Relaxed structures from a DFT study of C on O's site next to P on Si's site in SiO2 (P3221)

They can include metastable forms, forms that only their symmetry keeps from distorting, and reference structures, such as a clean host or a free molecule. Many lattices were held, and may come from another functional. Learned potentials proposed many of the starting structures, and made any amorphous part.

A supercell with the defect (1 C, 95 O, 1 P and 47 Si atoms, charge +1, net moment 2 μB), relaxed in HSE06:
144
Lattice="-12.2981 4.2602 0 -2.4596 -12.7805 0 7.3788 4.2602 10.8321" pbc="T T T"
Si -8.541 -6.264 0
Si -8.552 2.257 0.006
O -4.635 -10.27 0.623
O -2.192 -6.003 0.617
O -9.539 -1.753 0.64
O -4.625 -1.788 0.624
O -12.038 2.579 0.624
O -11.999 -6.015 0.659
O -7.089 -6.025 0.651
O -7.113 2.487 0.677
O -2.168 -11.026 1.13
O -9.545 -6.793 1.147
O -4.635 1.762 1.141
O -4.63 -6.763 1.158
O -7.084 -2.509 1.164
O -2.159 -2.523 1.167
O -12 -2.411 1.189
O -9.59 1.765 1.157
Si -3.616 -10.748 1.775
Si -10.992 -6.542 1.802
Si -6.084 -6.523 1.81
Si -1.178 -6.467 1.76
Si -8.539 -2.26 1.803
Si -3.625 -2.261 1.793
Si -6.079 1.992 1.813
Si -11.025 2.11 1.762
O -11.535 -7.918 2.442
O -9.08 -3.631 2.447
O 0.648 -3.558 2.393
O -6.601 -7.901 2.455
O -1.648 -7.764 2.55
O -4.124 -3.635 2.463
O -6.581 0.605 2.463
O -1.678 0.67 2.456
O -3.511 -9.597 2.899
O -1.147 -5.205 2.866
O -3.539 -1.123 2.934
O -10.905 -5.436 2.973
O -5.995 -5.404 2.968
O -8.478 -1.136 2.961
O 1.342 -1.129 2.988
O -5.999 3.106 2.975
P -0.241 -4.143 3.496
Si -7.527 -8.53 3.617
Si -2.615 -8.487 3.631
Si -9.969 -4.298 3.611
Si -5.065 -4.264 3.615
Si -7.525 -0.011 3.614
Si -2.625 0.028 3.585
Si -9.993 4.272 3.625
O -1.139 -3.076 4.133
O -8.471 1.131 4.247
O -8.472 -7.404 4.271
O -3.58 -7.385 4.29
O -10.926 -3.194 4.306
O -6.002 -3.127 4.259
O -3.566 1.135 4.265
O 1.363 1.142 4.266
C 0.754 -4.851 4.692
O -1.671 -0.612 4.733
O -1.688 -9.139 4.772
O -9.013 -4.895 4.758
O -4.113 -4.874 4.771
O -6.618 -0.641 4.788
O -9.066 3.628 4.772
O -4.125 3.639 4.773
Si -8.522 -6.277 5.422
Si -3.614 -6.252 5.436
Si -6.07 -2.014 5.422
Si -1.175 -1.97 5.397
Si -8.531 2.25 5.41
Si -3.619 2.259 5.423
Si 1.296 2.266 5.423
Si 1.345 -6.374 5.494
O -2.129 -6.029 6.036
O 0.307 -1.843 5.98
O 2.759 2.506 6.045
O -7.063 -6.034 6.056
O -9.504 -1.818 6.102
O -4.61 -1.76 6.052
O -7.083 2.493 6.06
O -2.156 2.484 6.054
O -2.17 -2.532 6.515
O 0.304 -6.798 6.638
O -4.595 -6.72 6.622
O -7.041 -2.533 6.602
O 2.753 -2.523 6.559
O -4.62 1.769 6.588
O 0.299 1.768 6.589
O -7.079 6.037 6.585
Si -6.069 -6.504 7.233
Si -1.172 -6.528 7.241
Si -3.613 -2.27 7.21
Si 1.3 -2.273 7.195
Si -6.077 2.009 7.225
Si -1.161 2.003 7.228
Si 3.756 2.011 7.213
Si -8.484 -2.299 7.265
O 0.769 -3.646 7.843
O -1.714 -7.895 7.879
O -9.025 -3.671 7.899
O -4.113 -3.653 7.86
O -6.59 0.63 7.876
O -1.677 0.623 7.878
O 3.231 0.633 7.857
O -4.123 4.891 7.871
O 1.338 -1.118 8.313
O -6.022 -5.379 8.388
O -1.105 -5.389 8.378
O 3.873 -5.426 8.406
O -3.512 -1.155 8.367
O -6.011 3.138 8.376
O -1.111 3.119 8.39
O 3.803 3.138 8.366
Si 2.275 -8.512 9.026
Si -5.064 -4.251 9.021
Si -0.163 -4.251 9.019
Si -7.514 0 9.036
Si -2.609 -0.003 9.037
Si 2.277 0.005 8.994
Si -5.068 4.273 9.016
Si -0.175 4.252 9.042
O 1.35 -7.348 9.639
O -5.98 -3.087 9.649
O -1.088 -3.095 9.646
O 3.819 -3.136 9.665
O -3.565 1.122 9.693
O 1.341 1.132 9.657
O -5.997 5.415 9.669
O -1.111 5.386 9.696
O -4.15 -4.884 10.193
O 0.767 -4.861 10.183
O -6.576 -0.59 10.21
O -1.686 -0.615 10.208
O 3.195 -0.641 10.153
O -4.136 3.648 10.178
O 0.77 3.63 10.191
O 5.622 3.645 10.217
Si 1.286 -6.247 10.817
Si -6.066 -1.989 10.826
Si 3.723 -2.008 10.808
Si 1.289 2.245 10.824
Si -3.609 2.272 10.821
Si 6.184 2.273 10.819
